Relaxed surfaces of KOHf3N9Ti2Sr4 (P4/nmm)

Miller indices refer to the conventional cell with roughly a = 4.0 Å, c = 40.3 Å. A slab's termination, or an adsorbate's site, needn't be the most stable one. Unless it was free, the lattice is the bulk crystal's, which may come from another functional.

A (001) slab (6 Hf, 2 K, 18 N, 2 O, 8 Sr and 4 Ti atoms), relaxed in r2SCAN:
40
Lattice="3.9623 0 0 0 3.9623 0 0 0 53.7208" pbc="T T F"
K 0.991 0.991 7.788
O 2.972 2.972 8.237
Hf 2.972 2.972 10.153
N 2.972 0.991 10.966
N 0.991 2.972 10.966
Ti 0.991 0.991 11.582
N 0.991 0.991 13.397
Sr 2.972 2.972 13.508
Sr 0.991 0.991 15.928
N 2.972 2.972 16.113
Hf 2.972 2.972 18.112
N 2.972 0.991 18.921
N 0.991 2.972 18.921
Ti 0.991 0.991 19.546
N 0.991 0.991 21.359
Sr 2.972 2.972 21.463
Sr 0.991 0.991 23.889
N 2.972 2.972 24.069
Hf 2.972 2.972 26.068
N 2.972 0.991 26.86
N 0.991 2.972 26.86
Hf 0.991 0.991 27.653
N 0.991 0.991 29.652
Sr 2.972 2.972 29.832
Sr 0.991 0.991 32.258
N 2.972 2.972 32.362
Ti 2.972 2.972 34.175
N 2.972 0.991 34.8
N 0.991 2.972 34.8
Hf 0.991 0.991 35.608
N 0.991 0.991 37.608
Sr 2.972 2.972 37.793
Sr 0.991 0.991 40.212
N 2.972 2.972 40.324
Ti 2.972 2.972 42.138
N 2.972 0.991 42.755
N 0.991 2.972 42.755
Hf 0.991 0.991 43.568
O 0.991 0.991 45.483
K 2.972 2.972 45.933

A (100) slab (18 Hf, 6 K, 54 N, 6 O, 24 Sr and 12 Ti atoms), relaxed in r2SCAN:
120
Lattice="3.9623 0 0 0 40.3928 0 0 0 25.4658" pbc="T T F"
N 0.991 19.942 7.597
Hf 2.972 19.121 7.731
N 0.991 27.932 7.673
N 0.991 4.321 7.769
N 0.991 12.15 7.841
Ti 2.972 27.268 7.819
N 0.991 35.92 7.771
K 2.972 39.392 7.815
Hf 2.972 3.488 7.92
Sr 2.972 23.105 7.873
Sr 2.972 31.13 7.893
Ti 2.972 35.296 7.88
Hf 2.972 11.303 7.959
Sr 2.972 14.801 8.05
O 2.972 1.612 8.121
Sr 2.972 6.98 8.109
N 2.972 25.51 8.088
N 2.972 33.533 8.126
N 2.972 17.228 8.199
N 2.972 9.395 8.362
N 0.991 22.805 9.488
N 0.991 30.832 9.518
N 2.972 19.966 9.65
Hf 0.991 20.791 9.569
Hf 0.991 28.809 9.594
Hf 0.991 36.857 9.643
O 0.991 38.796 9.569
Sr 0.991 25.483 9.719
N 2.972 28.009 9.675
Sr 0.991 33.52 9.729
N 2.972 36.039 9.743
N 2.972 4.29 9.787
Ti 0.991 4.912 9.799
N 0.991 6.737 9.811
N 2.972 12.177 9.831
Ti 0.991 12.818 9.802
N 0.991 14.644 9.765
Sr 0.991 17.22 9.819
K 0.991 1.116 9.852
Sr 0.991 9.313 9.977
N 0.991 28.04 11.638
Sr 2.972 31.091 11.633
N 0.991 20.217 11.689
Sr 2.972 23.069 11.697
Ti 2.972 27.43 11.669
Ti 2.972 35.466 11.706
N 0.991 36.089 11.709
K 2.972 39.262 11.663
Hf 2.972 3.477 11.81
N 0.991 4.28 11.753
N 0.991 12.269 11.823
Sr 2.972 14.836 11.843
Hf 2.972 19.402 11.756
N 2.972 25.619 11.754
N 2.972 33.652 11.771
O 2.972 1.563 11.868
Sr 2.972 6.872 11.882
Hf 2.972 11.477 11.889
N 2.972 17.429 11.946
N 2.972 9.488 12.039
N 0.991 30.905 13.427
N 0.991 22.964 13.52
Sr 0.991 25.557 13.623
N 2.972 28.124 13.643
Hf 0.991 28.916 13.577
Sr 0.991 33.521 13.584
O 0.991 38.83 13.597
N 0.991 6.741 13.695
N 0.991 14.774 13.712
Hf 0.991 20.991 13.71
N 2.972 36.113 13.713
Hf 0.991 36.916 13.655
K 0.991 1.131 13.803
N 2.972 4.304 13.757
Ti 0.991 4.927 13.76
Sr 0.991 9.302 13.833
N 2.972 12.353 13.827
Ti 0.991 12.963 13.797
Sr 0.991 17.323 13.769
N 2.972 20.175 13.777
Sr 2.972 31.08 15.489
Sr 2.972 23.173 15.647
N 0.991 28.216 15.635
K 2.972 39.277 15.614
N 0.991 4.354 15.722
Sr 2.972 6.873 15.737
Sr 2.972 14.91 15.747
N 2.972 25.749 15.701
Ti 2.972 27.575 15.664
N 2.972 33.655 15.655
Ti 2.972 35.481 15.667
N 0.991 36.103 15.679
Hf 2.972 3.536 15.823
N 0.991 12.384 15.79
N 0.991 20.427 15.816
O 2.972 1.597 15.897
N 2.972 9.56 15.948
Hf 2.972 11.584 15.871
Hf 2.972 19.602 15.896
N 2.972 17.587 15.978
N 0.991 30.998 17.104
N 0.991 6.86 17.34
N 0.991 23.165 17.267
O 0.991 38.781 17.345
N 0.991 14.883 17.378
Sr 0.991 25.591 17.416
Sr 0.991 33.413 17.357
Hf 0.991 29.09 17.506
Hf 0.991 36.904 17.546
Ti 0.991 5.097 17.586
Sr 0.991 9.263 17.573
Ti 0.991 13.125 17.647
Sr 0.991 17.288 17.593
N 2.972 28.243 17.625
K 0.991 1.001 17.651
N 2.972 4.473 17.694
Hf 0.991 21.272 17.735
N 2.972 36.071 17.697
N 2.972 12.46 17.793
N 2.972 20.451 17.869

A (115) slab (24 Hf, 8 K, 72 N, 8 O, 32 Sr and 16 Ti atoms), relaxed in r2SCAN:
160
Lattice="5.6036 0 0 2.8018 42.7531 0 0 0 25.7878" pbc="T T F"
Hf 5.604 16.651 7.946
Ti 2.802 8.046 8.042
Hf 5.604 33.179 8.01
Ti 2.802 42.316 8.037
Hf 2.802 24.954 8.059
N 5.604 1.324 8.483
N 2.802 9.801 8.511
O 5.604 35.035 8.468
Sr 2.802 1.369 8.634
Sr 5.604 9.844 8.652
N 5.604 18.484 8.679
N 2.802 26.816 8.725
K 2.802 35.622 8.707
Sr 2.802 18.623 8.831
N 1.422 7.198 8.93
N 4.182 7.198 8.93
N 1.368 15.667 8.914
N 4.235 15.667 8.914
Sr 5.604 26.984 8.893
N 4.171 41.473 8.939
N 7.036 41.473 8.939
N 4.241 32.24 9.002
N 6.966 32.24 9.002
N 4.156 23.993 9.063
N 7.051 23.993 9.063
K 5.604 37.781 9.186
Sr 5.604 3.697 9.294
Sr 2.802 12.158 9.349
N 2.802 3.848 9.438
O 2.802 38.234 9.392
N 5.604 12.321 9.457
Sr 5.604 20.928 9.49
Sr 2.802 29.305 9.503
N 2.802 21.015 9.603
N 5.604 29.357 9.662
Hf 2.802 5.793 9.934
Hf 5.604 14.269 9.931
Hf 2.802 40.08 9.957
Ti 2.802 22.762 10.109
Ti 5.604 31.117 10.125
Ti 5.604 7.193 10.385
Hf 2.802 15.744 10.445
Ti 5.604 41.464 10.38
Hf 2.802 32.547 10.507
Hf 5.604 24.134 10.573
N 2.802 0.413 11.039
Sr 5.604 0.508 11.129
N 5.604 8.886 11.065
O 2.802 34.374 11.106
Sr 2.802 8.959 11.151
N 2.802 17.601 11.19
Sr 5.604 17.698 11.267
N 5.604 26.01 11.271
Sr 2.802 26.12 11.331
K 5.604 34.744 11.266
N 1.405 6.088 11.499
N 4.199 6.088 11.499
N 1.399 14.487 11.527
N 4.205 14.487 11.527
N 4.203 40.374 11.51
N 7.004 40.374 11.51
N 4.205 22.87 11.624
N 7.003 22.87 11.624
N 4.198 31.319 11.618
N 7.009 31.319 11.618
Sr 2.802 2.843 11.872
N 5.604 3.008 11.9
Sr 5.604 11.305 11.923
K 2.802 36.945 11.905
N 2.802 11.448 11.96
O 5.604 37.351 11.959
Sr 2.802 20.042 12.111
N 5.604 20.142 12.096
N 2.802 28.587 12.119
Sr 5.604 28.464 12.153
Hf 5.604 4.897 12.562
Hf 2.802 13.324 12.636
Hf 5.604 39.173 12.572
Ti 5.604 21.846 12.726
Ti 2.802 30.306 12.723
Ti 2.802 6.218 13.062
Ti 2.802 40.512 13.065
Hf 5.604 14.74 13.151
Hf 2.802 23.167 13.226
Hf 5.604 31.644 13.216
Sr 5.604 42.353 13.634
N 2.802 7.922 13.692
Sr 5.604 8.022 13.677
N 2.802 42.231 13.669
N 5.604 16.616 13.828
O 5.604 33.466 13.829
Sr 2.802 16.759 13.865
N 2.802 25.056 13.888
Sr 5.604 25.221 13.916
K 2.802 33.872 13.883
N 1.403 5.194 14.164
N 4.201 5.194 14.164
N 4.198 39.498 14.17
N 7.009 39.498 14.17
N 1.403 13.578 14.261
N 4.2 13.578 14.261
N 4.206 21.976 14.289
N 7.001 21.976 14.289
N 4.203 30.443 14.278
N 7.004 30.443 14.278
Sr 5.604 1.944 14.456
N 2.802 2.055 14.517
Sr 2.802 10.367 14.52
K 5.604 36.073 14.521
N 5.604 10.463 14.597
Sr 5.604 19.105 14.637
N 2.802 19.178 14.723
Sr 2.802 27.556 14.659
N 5.604 27.651 14.749
O 2.802 36.443 14.682
Hf 2.802 3.93 15.215
Hf 5.604 12.321 15.343
Hf 2.802 38.27 15.281
Ti 2.802 20.872 15.403
Ti 5.604 29.353 15.408
Ti 5.604 5.302 15.679
Ti 5.604 39.7 15.662
Hf 2.802 30.737 15.831
Hf 2.802 13.796 15.857
Hf 5.604 22.271 15.854
N 5.604 41.461 16.126
N 5.604 7.049 16.185
Sr 2.802 7.136 16.298
N 2.802 15.743 16.331
Sr 2.802 41.512 16.285
Sr 5.604 15.906 16.438
N 5.604 24.217 16.35
O 2.802 32.583 16.396
Sr 2.802 24.367 16.494
K 5.604 33.036 16.602
N 1.354 4.071 16.725
N 4.249 4.071 16.725
N 4.171 29.344 16.849
N 7.036 29.344 16.849
N 4.241 38.577 16.785
N 6.966 38.577 16.785
Sr 2.802 1.08 16.895
N 1.434 12.397 16.874
N 4.17 12.397 16.874
N 1.38 20.866 16.858
N 4.223 20.866 16.858
Sr 5.604 9.441 16.957
N 5.604 1.248 17.063
N 2.802 9.58 17.109
Sr 2.802 18.22 17.136
K 2.802 35.195 17.081
Sr 5.604 26.695 17.154
N 5.604 18.263 17.277
N 2.802 26.74 17.305
O 5.604 35.782 17.32
Hf 5.604 3.11 17.729
Ti 5.604 20.019 17.746
Hf 2.802 11.413 17.841
Ti 2.802 28.502 17.75
Hf 5.604 37.639 17.778

A (103) slab (18 Hf, 6 K, 54 N, 6 O, 24 Sr and 12 Ti atoms), relaxed in r2SCAN:
120
Lattice="3.9623 0 0 0 42.1056 0 0 0 28.8003" pbc="T T F"
Sr 0.991 6.288 8.398
Sr 0.991 22.867 8.736
N 0.991 3.434 9.042
N 0.991 8.574 9.222
Hf 0.991 10.518 9.345
Ti 2.972 3.807 9.395
N 0.991 19.523 9.357
N 2.972 11.363 9.459
N 0.991 25.15 9.503
K 0.991 39.699 9.562
Hf 2.972 20.107 9.699
Ti 0.991 26.92 9.697
N 2.972 27.589 9.727
N 2.972 5.617 9.806
N 2.972 22.11 10.088
N 0.991 36.008 10.227
O 0.991 0.029 10.423
Sr 0.991 13.88 10.363
Hf 2.972 36.628 10.53
Hf 0.991 1.904 10.709
Sr 2.972 8.051 10.744
Sr 0.991 30.737 10.817
O 2.972 38.542 10.91
N 2.972 2.716 10.953
Sr 2.972 24.696 11.064
N 0.991 16.176 11.157
Hf 0.991 18.136 11.177
N 0.991 10.851 11.382
N 2.972 19.002 11.414
Ti 2.972 11.475 11.522
N 0.991 27.167 11.676
N 0.991 33 11.711
Hf 2.972 27.962 11.799
Sr 0.991 5.139 11.863
Ti 0.991 34.781 11.908
N 2.972 13.244 11.988
K 2.972 41.185 11.985
N 2.972 35.469 12.189
Sr 0.991 21.77 12.256
N 2.972 29.948 12.268
Sr 2.972 15.722 12.733
N 0.991 2.193 12.821
N 0.991 7.628 12.753
N 0.991 24.26 13.004
Ti 2.972 2.75 13.072
K 0.991 38.464 13.052
Hf 0.991 9.586 13.155
N 2.972 10.362 13.304
Sr 2.972 32.494 13.251
N 0.991 18.422 13.361
Ti 0.991 26.03 13.419
N 2.972 26.629 13.543
N 2.972 4.504 13.558
Hf 2.972 19.217 13.569
N 2.972 21.168 13.95
Sr 0.991 12.86 14.022
O 0.991 41.071 13.996
N 0.991 34.921 14.075
Hf 2.972 35.696 14.294
Sr 2.972 6.932 14.417
Sr 0.991 29.581 14.383
Hf 0.991 0.816 14.506
N 2.972 1.592 14.725
Sr 2.972 23.652 14.778
O 2.972 37.547 14.804
N 0.991 15.344 14.85
Hf 0.991 17.296 15.231
N 0.991 32.009 15.243
N 0.991 9.883 15.257
Ti 2.972 10.482 15.381
N 2.972 18.091 15.439
Sr 0.991 4.019 15.549
N 0.991 26.15 15.496
Hf 2.972 26.927 15.645
Ti 0.991 33.763 15.728
K 2.972 40.154 15.749
N 2.972 12.253 15.796
N 2.972 28.885 16.047
N 2.972 34.32 15.98
Sr 0.991 20.79 16.067
N 0.991 6.565 16.532
Sr 2.972 14.743 16.545
N 0.991 1.044 16.611
N 0.991 23.269 16.812
K 0.991 37.433 16.815
Ti 2.972 1.731 16.892
Sr 2.972 31.374 16.937
Hf 0.991 8.55 17.001
N 2.972 3.512 17.089
N 2.972 9.346 17.125
Ti 0.991 25.037 17.279
N 0.991 17.51 17.386
N 2.972 25.662 17.418
Hf 2.972 18.376 17.623
N 2.972 20.336 17.643
Sr 0.991 11.816 17.736
N 0.991 33.797 17.847
O 0.991 40.076 17.89
Sr 2.972 5.776 17.984
Sr 0.991 28.461 18.056
Hf 2.972 34.609 18.092
Hf 0.991 41.99 18.271
Sr 2.972 22.633 18.437
O 2.972 36.484 18.377
N 2.972 0.504 18.573
N 0.991 14.402 18.712
N 0.991 30.895 18.995
N 0.991 8.923 19.073
Ti 2.972 9.593 19.104
Hf 0.991 16.405 19.102
K 2.972 38.919 19.239
N 2.972 11.363 19.297
N 0.991 25.149 19.341
N 2.972 16.99 19.443
Ti 0.991 32.706 19.405
Hf 2.972 25.994 19.455
N 2.972 27.939 19.578
N 2.972 33.078 19.758
Sr 2.972 13.646 20.064
Sr 2.972 30.224 20.403

A (114) slab (24 Hf, 8 K, 72 N, 8 O, 32 Sr and 16 Ti atoms), relaxed in r2SCAN with the first 67 atoms held:
160
Lattice="5.6036 0 0 0 41.9187 0 0 0 27.5322" pbc="T T F"
Sr 2.802 7.053 11.641
N 1.401 1.898 11.665
N 4.203 1.898 11.665
N 0 7.232 11.691
Hf 2.802 17.574 11.653
N 2.802 29.443 12.038
Hf 0 19.101 12.077
Sr 0 29.622 12.088
N 1.401 34.778 12.065
N 4.203 34.778 12.065
Hf 0 9.159 12.226
K 0 40.372 12.163
O 2.802 40.81 12.285
Ti 2.802 10.54 12.609
N 0 21.028 12.611
N 1.401 26.363 12.638
N 4.203 26.363 12.638
Sr 2.802 21.202 12.659
Sr 2.802 31.952 12.734
Hf 2.802 0.74 12.797
N 0 32.06 12.764
N 2.802 12.287 13.093
Sr 0 12.387 13.121
Ti 0 2.117 13.18
N 1.401 17.963 13.215
N 4.203 17.963 13.215
Ti 0 33.809 13.25
Sr 0 23.539 13.308
N 2.802 23.639 13.336
Hf 2.802 35.186 13.632
N 0 3.866 13.665
Sr 2.802 3.974 13.695
N 1.401 9.563 13.792
N 4.203 9.563 13.792
Sr 2.802 14.725 13.77
N 0 14.898 13.818
Ti 2.802 25.386 13.82
O 2.802 37.035 14.145
Hf 0 26.767 14.204
Sr 0 6.304 14.341
K 0 37.473 14.266
N 1.401 1.149 14.365
N 4.203 1.149 14.365
N 2.802 6.483 14.391
Hf 0 16.825 14.353
N 0 28.694 14.738
Hf 2.802 18.352 14.776
Sr 2.802 28.873 14.788
N 1.401 34.028 14.764
N 4.203 34.028 14.764
Hf 2.802 8.41 14.925
K 2.802 39.623 14.863
O 0 40.061 14.984
Ti 0 9.791 15.309
N 2.802 20.279 15.311
N 1.401 25.614 15.337
N 4.203 25.614 15.337
Sr 0 20.453 15.359
Sr 0 31.203 15.434
N 2.802 31.311 15.464
Hf 0 41.91 15.497
N 0 11.538 15.793
Sr 2.802 11.638 15.821
Ti 2.802 1.368 15.879
N 1.401 17.214 15.914
N 4.203 17.214 15.914
Ti 2.802 33.06 15.949
Ti 0 3.524 8.025
N 0 5.303 8.322
N 0.667 10.23 8.415
N 4.936 10.23 8.415
Hf 2.802 36.472 8.389
Sr 2.802 5.318 8.513
O 2.802 38.345 8.793
Hf 0 28.162 8.935
N 1.375 2.781 9.011
N 4.229 2.781 9.011
Sr 0 7.747 8.971
K 0 38.904 8.97
N 2.802 7.874 9.244
Hf 2.802 9.791 9.336
N 1.44 35.563 9.415
N 4.164 35.563 9.415
K 2.802 41.069 9.435
Hf 2.802 19.782 9.494
N 0 30.075 9.465
Sr 2.802 30.272 9.599
O 0 41.533 9.659
N 1.354 27.254 9.991
N 4.25 27.254 9.991
Hf 0 1.481 10.124
Ti 0 11.242 10.071
N 2.802 21.684 10.053
Sr 0 32.65 10.055
Sr 0 21.859 10.178
N 2.802 32.7 10.22
Ti 2.802 2.87 10.467
N 0 13.031 10.51
N 1.43 18.866 10.529
N 4.174 18.866 10.529
Sr 2.802 13.211 10.558
Sr 2.802 24.244 10.632
Ti 2.802 34.495 10.581
N 0 24.324 10.767
Hf 0 35.945 10.905
N 2.802 4.618 10.995
Sr 0 4.699 11.058
N 1.442 10.307 11.081
N 4.162 10.307 11.081
Sr 0 15.468 11.126
Ti 0 26.12 11.132
N 2.802 15.595 11.298
O 0 37.798 11.429
Hf 2.802 27.527 11.49
K 2.802 38.174 11.589
Sr 2.802 22.815 15.924
N 0 22.879 16.013
N 2.802 3.174 16.235
Hf 0 34.44 16.306
Sr 0 3.188 16.362
Sr 0 14.08 16.431
N 2.802 14.128 16.519
Ti 0 24.623 16.538
N 1.391 8.776 16.561
N 4.212 8.776 16.561
O 0 36.311 16.77
Sr 2.802 5.517 16.932
N 0 5.797 16.908
Hf 2.802 26.039 16.884
N 1.441 0.329 17.014
N 4.163 0.329 17.014
K 2.802 36.716 17.015
Hf 2.802 16.063 17.089
N 2.802 28.008 17.26
Sr 0 28.165 17.415
N 1.369 33.145 17.423
N 4.234 33.145 17.423
K 0 38.925 17.447
Hf 0 17.574 17.497
Hf 0 7.586 17.609
O 2.802 39.474 17.64
N 0 19.545 17.848
Ti 2.802 9.151 17.911
Sr 2.802 30.556 17.927
Sr 2.802 19.76 17.976
N 1.422 24.726 18
N 4.182 24.726 18
N 0 30.59 18.081
Hf 2.802 41.337 18.053
N 2.802 10.877 18.335
Ti 0 32.384 18.396
Sr 0 11.075 18.482
Sr 0 22.127 18.489
N 1.372 16.249 18.616
N 4.232 16.249 18.616
N 2.802 22.166 18.629
Sr 2.802 13.409 18.971
Ti 2.802 23.956 18.955
N 0 13.483 19.063
Hf 0 15.365 19.671

A (113) slab (24 Hf, 8 K, 72 N, 8 O, 32 Sr and 16 Ti atoms), relaxed in r2SCAN with the first 62 atoms held:
160
Lattice="5.6036 0 0 2.8018 41.2581 0 0 0 27.2712" pbc="T T F"
Sr 2.802 21.826 11.498
Hf 2.802 35.844 11.553
N 1.401 2.499 11.769
N 4.203 2.499 11.769
Hf 5.604 9.781 11.853
O 2.802 37.723 11.944
Sr 5.604 24.201 11.992
N 2.802 24.303 12.014
K 5.604 38.168 12.037
Ti 2.802 11.185 12.145
N 1.401 18.631 12.264
N 4.203 18.631 12.264
Ti 2.802 26.078 12.383
N 2.802 12.959 12.515
Sr 5.604 13.061 12.536
K 2.802 40.353 12.491
O 5.604 40.798 12.584
Hf 5.604 27.481 12.675
N 4.203 34.764 12.759
N 7.004 34.764 12.759
Hf 2.802 1.418 12.975
Sr 2.802 15.436 13.03
N 5.604 15.612 13.067
N 5.604 29.439 13.082
Sr 2.802 29.621 13.12
Ti 5.604 2.817 13.266
N 1.401 10.287 13.39
N 4.203 10.287 13.39
Hf 5.604 17.57 13.474
N 5.604 4.594 13.636
Sr 5.604 31.988 13.613
N 2.802 32.098 13.635
Sr 2.802 4.704 13.659
Hf 2.802 19.122 13.797
N 4.203 26.404 13.882
N 7.004 26.404 13.882
Ti 2.802 33.874 14.005
Sr 5.604 7.071 14.151
N 2.802 7.253 14.189
N 2.802 21.079 14.204
Sr 5.604 21.256 14.241
Hf 5.604 35.274 14.296
N 1.401 1.928 14.512
N 4.203 1.928 14.512
Hf 2.802 9.21 14.596
Sr 2.802 23.63 14.735
O 5.604 37.152 14.687
N 5.604 23.733 14.757
K 2.802 37.597 14.78
Ti 5.604 10.614 14.888
N 1.401 18.06 15.007
N 4.203 18.06 15.007
Ti 5.604 25.507 15.126
K 5.604 39.782 15.234
N 5.604 12.388 15.258
Sr 2.802 12.491 15.279
O 2.802 40.227 15.327
Hf 2.802 26.911 15.418
N 4.203 34.193 15.502
N 7.004 34.193 15.502
Hf 5.604 0.847 15.718
Sr 5.604 14.865 15.773
Ti 5.603 3.909 8.049
N 5.604 5.71 8.269
Sr 2.802 5.704 8.423
Hf 2.805 20.249 8.392
Sr 5.604 8.125 8.779
N 2.807 22.166 8.868
Sr 5.606 22.254 8.937
N 2.802 8.331 8.968
Hf 5.599 36.216 8.986
N 1.374 3.219 9.065
N 4.229 3.219 9.065
Hf 2.802 10.247 9.11
Sr 2.804 24.625 9.267
O 5.597 38.11 9.273
N 5.606 24.8 9.427
K 2.798 38.659 9.398
Ti 5.604 11.794 9.537
N 1.433 19.432 9.513
N 4.174 19.425 9.51
Ti 5.605 26.552 9.743
K 5.602 40.872 9.705
O 5.602 0.093 9.916
N 5.604 13.535 9.929
Sr 2.802 13.776 9.868
Hf 2.803 28.125 9.941
N 4.238 35.369 10.075
N 6.964 35.379 10.077
Hf 5.603 1.983 10.261
Sr 5.604 16.056 10.383
Ti 2.802 3.388 10.522
N 2.801 16.199 10.477
N 2.803 29.957 10.522
Sr 5.605 30.219 10.483
N 1.41 10.862 10.574
N 4.194 10.862 10.573
Hf 2.802 18.205 10.71
N 2.802 5.17 10.933
Sr 2.803 32.591 10.891
Sr 5.604 5.234 11.011
Hf 5.604 19.726 11.017
N 4.194 27.004 11.069
N 7.015 27.007 11.07
N 5.605 32.588 11.053
Ti 5.604 34.405 11.297
N 5.604 7.851 11.439
N 5.603 21.69 11.448
Sr 2.802 7.611 11.504
N 2.802 15.01 15.803
N 2.802 28.853 15.792
Sr 5.604 29.029 15.822
Ti 2.802 2.281 15.981
N 1.36 9.713 16.14
N 4.243 9.712 16.14
N 2.803 4.079 16.223
Hf 2.802 16.967 16.261
Sr 2.802 31.427 16.285
N 5.604 31.514 16.34
Sr 5.604 4.136 16.371
Hf 5.604 18.501 16.561
N 4.243 25.835 16.634
N 6.963 25.835 16.634
N 5.604 6.72 16.679
Sr 2.803 6.499 16.846
N 5.603 20.502 16.781
Ti 5.603 33.292 16.758
Sr 2.802 20.681 16.921
Hf 2.802 34.705 17.012
N 1.437 1.301 17.2
N 4.163 1.294 17.199
Sr 5.604 22.959 17.348
N 2.802 23.151 17.376
O 2.801 36.599 17.354
Hf 5.603 8.469 17.471
Ti 2.802 10.089 17.465
K 5.603 37.049 17.574
Ti 2.801 24.967 17.703
N 1.37 17.278 17.763
N 4.236 17.273 17.761
N 2.804 11.888 17.876
Sr 5.603 12.048 17.933
K 2.8 39.276 17.863
O 5.599 39.826 18.008
N 4.176 33.478 18.203
N 7.031 33.478 18.203
Hf 2.799 0.463 18.288
Sr 2.803 14.377 18.331
Hf 5.603 26.464 18.337
N 5.603 28.383 18.288
N 5.606 14.527 18.392
N 2.135 8.448 18.491
N 3.474 8.448 18.491
Sr 2.802 28.52 18.56
Hf 5.605 16.443 18.868
Sr 5.604 30.964 18.856
N 2.802 31.001 19.045
Ti 2.802 32.795 19.234
N 2.133 26.086 19.287
N 3.469 26.086 19.287

A (101) slab (18 Hf, 6 K, 54 N, 6 O, 24 Sr and 12 Ti atoms), relaxed in r2SCAN with the first 48 atoms held:
120
Lattice="3.9623 0 0 0 40.5867 0 0 0 28.522" pbc="T T F"
N 2.972 6.024 11.961
Ti 0.991 26.896 12.018
N 2.972 27.518 12.079
Sr 2.972 8.542 12.208
Sr 0.991 30.497 12.371
N 0.991 11.521 12.5
Ti 2.972 12.143 12.561
N 0.991 33.016 12.618
N 2.972 13.947 12.738
Ti 0.991 34.822 12.795
N 2.972 35.435 12.855
Sr 2.972 16.465 12.985
K 0.991 38.606 13.166
N 0.991 19.423 13.275
O 0.991 0.693 13.428
Hf 2.972 20.212 13.353
N 2.972 22.202 13.548
Hf 0.991 2.602 13.616
N 2.972 3.411 13.695
Sr 2.972 24.795 13.802
Sr 0.991 5.942 13.943
N 0.991 27.325 14.05
Hf 2.972 28.129 14.129
N 0.991 8.534 14.198
N 2.972 30.119 14.324
Hf 0.991 10.523 14.393
N 2.972 11.328 14.472
Sr 2.972 32.711 14.579
Sr 0.991 13.858 14.72
N 0.991 35.242 14.827
Hf 2.972 36.051 14.906
N 0.991 16.451 14.974
O 2.972 37.96 15.094
Hf 0.991 18.441 15.169
N 2.972 19.23 15.247
K 2.972 0.047 15.356
Sr 0.991 22.188 15.537
N 0.991 3.217 15.667
Ti 2.972 3.831 15.727
N 0.991 24.705 15.784
N 2.972 5.637 15.904
Ti 0.991 26.509 15.961
N 2.972 27.131 16.022
Sr 2.972 8.155 16.151
Sr 0.991 30.111 16.314
N 0.991 11.134 16.443
Ti 2.972 11.756 16.504
N 0.991 32.629 16.561
N 0.991 4.137 7.88
Ti 2.972 4.708 7.998
N 2.972 6.45 8.402
Sr 2.972 8.839 8.457
N 0.991 12.029 8.54
Ti 2.972 12.676 8.74
N 2.972 14.406 9.162
Sr 2.972 16.82 9.213
N 0.991 19.94 9.19
Hf 2.972 20.762 9.377
K 0.991 39.182 9.359
Hf 0.991 2.966 9.618
O 0.991 1.039 9.677
N 2.972 3.795 9.808
Sr 0.991 6.284 9.994
N 2.972 22.624 9.957
N 0.991 8.982 10.139
Sr 2.972 25.052 10.064
N 0.991 27.756 10.1
Hf 2.972 28.574 10.293
Hf 0.991 10.98 10.379
N 2.972 11.77 10.529
Sr 0.991 14.256 10.792
N 2.972 30.488 10.767
Sr 2.972 32.895 10.824
N 0.991 35.561 10.751
N 0.991 16.959 10.883
Hf 2.972 36.319 11.012
O 2.972 38.232 11.036
Hf 0.991 18.965 11.106
N 2.972 19.77 11.228
K 2.972 0.567 11.392
Sr 0.991 22.509 11.609
N 0.991 3.584 11.759
Ti 2.972 4.22 11.755
N 0.991 25.089 11.807
N 2.972 13.564 16.715
Ti 0.991 34.432 16.767
N 2.972 35.068 16.763
Sr 2.972 16.144 16.913
K 0.991 38.086 17.13
N 0.991 18.883 17.294
Hf 2.972 19.687 17.416
O 0.991 0.421 17.486
Hf 0.991 2.333 17.51
N 2.972 21.693 17.639
Sr 0.991 5.758 17.698
Sr 2.972 24.396 17.73
N 2.972 3.092 17.771
N 0.991 8.165 17.755
N 0.991 26.882 17.993
Hf 2.972 27.673 18.143
Hf 0.991 10.079 18.229
N 2.972 10.896 18.422
N 2.972 29.671 18.383
Sr 0.991 13.6 18.458
Sr 2.972 32.368 18.528
N 0.991 16.028 18.565
N 0.991 34.858 18.714
O 2.972 37.614 18.845
Hf 2.972 35.686 18.904
Hf 0.991 17.891 19.145
K 2.972 40.057 19.163
N 2.972 18.713 19.332
Sr 0.991 21.832 19.309
N 0.991 24.247 19.36
Ti 0.991 25.976 19.782
N 2.972 26.623 19.982
Sr 0.991 29.813 20.065
N 0.991 32.202 20.12
Ti 0.991 33.944 20.524
N 2.972 34.516 20.642
